Relaxed structures: Ccce AuSn4(010) on Cmc21 MoP2(010)

3 cells of AuSn4(010) on 8 of MoP2(010), with [001] along [100]; the film is strained by +1.8% and −3.1% in the plane and +1.3% along its normal. The learned potential PET-MAD placed the film on the substrate, for up to three pairs of terminations. DFT then relaxed up to 6 Å on each side of the interface, with the rest of the substrate held and the rest of the film rigid, and the same atoms of each slab alone.

The interface (12 Au, 48 Mo, 96 P and 48 Sn atoms), relaxed in r2SCAN+rVV10:
204
Lattice="6.3114 0 0 0 19.9602 0 0 0 40.32" pbc="T T F"
P 1.571 3.589 6.534
P 4.727 3.589 6.534
P 1.571 8.579 6.534
P 4.727 8.579 6.534
P 1.571 13.569 6.534
P 4.727 13.569 6.534
P 1.571 18.559 6.534
P 4.727 18.559 6.534
P 1.575 1.905 7.935
P 4.73 1.905 7.935
Mo 3.153 4.972 7.886
Mo 6.309 4.972 7.886
P 1.575 6.895 7.935
P 4.73 6.895 7.935
Mo 3.153 9.962 7.886
Mo 6.309 9.962 7.886
P 1.575 11.885 7.935
P 4.73 11.885 7.935
Mo 3.153 14.952 7.886
Mo 6.309 14.952 7.886
P 1.575 16.875 7.935
P 4.73 16.875 7.935
Mo 3.153 19.942 7.886
Mo 6.309 19.942 7.886
P 1.574 4.399 9.618
P 4.73 4.399 9.618
P 1.574 9.389 9.618
P 4.73 9.389 9.618
P 1.574 14.379 9.618
P 4.73 14.379 9.618
P 1.574 19.369 9.618
P 4.73 19.369 9.618
Mo 3.151 2.489 9.85
Mo 6.306 2.489 9.85
Mo 3.151 7.479 9.85
Mo 6.306 7.479 9.85
Mo 3.151 12.469 9.85
Mo 6.306 12.469 9.85
Mo 3.151 17.459 9.85
Mo 6.306 17.459 9.85
P 1.571 1.008 11.055
P 4.727 1.008 11.055
P 1.571 5.998 11.055
P 4.727 5.998 11.055
P 1.571 10.988 11.055
P 4.727 10.988 11.055
P 1.571 15.978 11.055
P 4.727 15.978 11.055
P 0 3.476 12.147
P 3.156 3.476 12.147
P 0 8.466 12.147
P 3.156 8.466 12.147
P 0 13.456 12.147
P 3.156 13.456 12.147
P 0 18.446 12.147
P 3.156 18.446 12.147
Mo 1.578 0 13.346
Mo 4.734 0 13.346
Mo 1.578 4.99 13.346
Mo 4.734 4.99 13.346
Mo 1.578 9.98 13.346
Mo 4.734 9.98 13.346
Mo 1.578 14.97 13.346
Mo 4.734 14.97 13.346
P 0 1.903 13.616
P 3.156 1.903 13.616
P 0 6.893 13.616
P 3.156 6.893 13.616
P 0 11.883 13.616
P 3.156 11.883 13.616
P 0 16.873 13.616
P 3.156 16.873 13.616
P 0 4.398 15.164
P 3.156 4.398 15.164
P 0 9.388 15.164
P 3.156 9.388 15.164
P 0 14.378 15.164
P 3.156 14.378 15.164
P 0 19.368 15.164
P 3.156 19.368 15.164
Mo 1.578 2.495 15.435
Mo 4.734 2.495 15.435
Mo 1.578 7.485 15.435
Mo 4.734 7.485 15.435
Mo 1.578 12.475 15.435
Mo 4.734 12.475 15.435
Mo 1.578 17.465 15.435
Mo 4.734 17.465 15.435
P 0 0.981 16.633
P 3.156 0.981 16.633
P 0 5.971 16.633
P 3.156 5.971 16.633
P 0 10.961 16.633
P 3.156 10.961 16.633
P 0 15.951 16.633
P 3.156 15.951 16.633
P 1.575 3.492 17.712
P 4.73 3.498 17.708
P 1.579 8.488 17.734
P 4.74 8.486 17.736
P 1.58 13.468 17.734
P 4.74 13.468 17.733
P 1.579 18.47 17.725
P 4.73 18.467 17.725
Mo 0.001 0.006 18.944
Mo 3.155 0.004 18.948
Mo 3.147 5.001 18.919
Mo 6.309 4.997 18.934
Mo 0.007 9.971 18.976
Mo 3.159 9.972 18.97
Mo 0.007 14.968 18.955
Mo 3.16 14.965 18.96
P 1.582 1.912 19.165
P 4.72 1.912 19.155
P 1.575 6.905 19.189
P 4.747 6.896 19.184
P 1.578 11.876 19.188
P 4.748 11.877 19.185
P 1.587 16.875 19.167
P 4.732 16.872 19.167
P 4.707 4.437 20.724
P 1.568 4.4 20.756
P 1.599 9.366 20.841
P 4.734 9.358 20.828
P 1.586 14.363 20.812
P 4.745 14.364 20.801
P 1.577 19.397 20.81
P 4.74 19.378 20.79
Mo 3.152 2.51 20.917
Mo 6.271 2.534 20.932
Mo 0.007 17.493 20.933
Mo 0.007 7.471 21.007
Mo 3.163 7.473 20.97
Mo 0.017 12.479 20.978
Mo 3.161 12.488 20.965
Mo 3.159 17.494 20.952
P 1.56 1.143 22.139
P 4.712 1.092 22.133
P 4.736 11.058 22.137
P 1.583 16.052 22.143
P 4.745 16.056 22.127
P 1.614 6.021 22.171
P 4.756 5.998 22.228
P 1.589 11.053 22.204
Sn 5.584 3.764 23.535
Sn 0.065 18.126 23.734
Sn 3.151 8.021 23.833
Sn 3.133 18.209 23.776
Sn 6.286 8.178 23.917
Sn 3.134 13.238 23.852
Sn 0.104 13.157 24.051
Au 1.658 10.404 24.548
Au 1.608 15.744 24.546
Sn 4.834 0.622 24.746
Sn 1.66 5.108 24.661
Sn 4.593 10.612 24.719
Sn 1.59 0.875 24.751
Sn 4.775 15.717 24.814
Au 3.434 3.087 25.012
Sn 6.059 6.748 26.54
Sn 2.989 6.778 26.887
Sn 0.8 12.758 27.133
Sn 5.101 3.951 27.18
Sn 1.934 9.581 27.175
Sn 4.05 13.66 27.345
Sn 1.956 15.849 27.267
Sn 1.871 2.896 27.448
Sn 0.932 19.317 27.374
Sn 5.12 17.055 27.475
Sn 3.958 0.605 27.624
Sn 5.185 10.444 27.578
Au 6.19 1.566 28.953
Au 3.037 4.897 28.953
Au 6.19 8.219 28.953
Au 3.037 11.551 28.953
Au 6.19 14.873 28.953
Au 3.037 18.204 28.953
Sn 2.004 0.452 30.49
Sn 4.073 2.691 30.489
Sn 0.911 3.772 30.537
Sn 5.169 6.015 30.528
Sn 2.004 7.105 30.49
Sn 4.073 9.344 30.489
Sn 0.911 10.425 30.537
Sn 5.169 12.668 30.528
Sn 2.004 13.758 30.49
Sn 4.073 15.998 30.489
Sn 0.911 17.079 30.537
Sn 5.169 19.322 30.528
Sn 4.438 0.119 33.327
Sn 1.644 3.016 33.342
Sn 4.438 6.772 33.327
Sn 1.644 9.67 33.342
Sn 4.438 13.426 33.327
Sn 1.644 16.323 33.342
Sn 1.61 0.174 33.388
Sn 4.469 2.962 33.386
Sn 1.61 6.827 33.388
Sn 4.469 9.615 33.386
Sn 1.61 13.481 33.388
Sn 4.469 16.268 33.386
Au 6.194 4.895 33.832
Au 6.194 11.549 33.832
Au 6.194 18.202 33.832

The strained slab of Ccce AuSn4(010) alone (12 Au and 48 Sn atoms), relaxed in r2SCAN+rVV10:
60
Lattice="6.3114 0 0 0 19.9602 0 0 0 23.04" pbc="T T F"
Au 3.007 1.581 6.619
Au 3.007 8.235 6.619
Au 3.007 14.888 6.619
Sn 4.729 3.507 7.098
Sn 1.288 6.307 7.102
Sn 4.729 10.16 7.099
Sn 1.288 12.961 7.102
Sn 4.73 16.814 7.098
Sn 1.287 19.614 7.102
Sn 1.254 3.454 7.202
Sn 4.762 6.361 7.197
Sn 1.254 10.107 7.202
Sn 4.762 13.014 7.196
Sn 1.255 16.761 7.202
Sn 4.762 19.667 7.196
Sn 4.034 0.453 9.985
Sn 1.972 2.706 9.991
Sn 5.12 3.788 9.986
Sn 0.889 6.022 9.988
Sn 4.034 7.106 9.985
Sn 1.972 9.359 9.991
Sn 5.121 10.441 9.986
Sn 0.889 12.676 9.988
Sn 4.034 13.76 9.985
Sn 1.972 16.013 9.991
Sn 5.12 17.094 9.986
Sn 0.889 19.329 9.988
Au 6.157 1.575 11.524
Au 3.005 4.907 11.524
Au 6.157 8.229 11.524
Au 3.005 11.56 11.524
Au 6.157 14.882 11.524
Au 3.005 18.214 11.524
Sn 1.972 0.461 13.062
Sn 4.041 2.7 13.06
Sn 0.879 3.781 13.108
Sn 5.137 6.024 13.099
Sn 1.972 7.115 13.062
Sn 4.041 9.354 13.06
Sn 0.879 10.435 13.108
Sn 5.137 12.678 13.099
Sn 1.972 13.768 13.062
Sn 4.041 16.007 13.06
Sn 0.879 17.088 13.108
Sn 5.137 19.331 13.099
Sn 4.406 0.129 15.898
Sn 1.611 3.026 15.913
Sn 4.406 6.782 15.898
Sn 1.611 9.679 15.913
Sn 4.406 13.435 15.898
Sn 1.611 16.333 15.913
Sn 1.578 0.183 15.959
Sn 4.436 2.971 15.957
Sn 1.578 6.837 15.959
Sn 4.436 9.625 15.957
Sn 1.578 13.49 15.959
Sn 4.436 16.278 15.957
Au 6.161 4.905 16.404
Au 6.161 11.558 16.404
Au 6.161 18.212 16.404
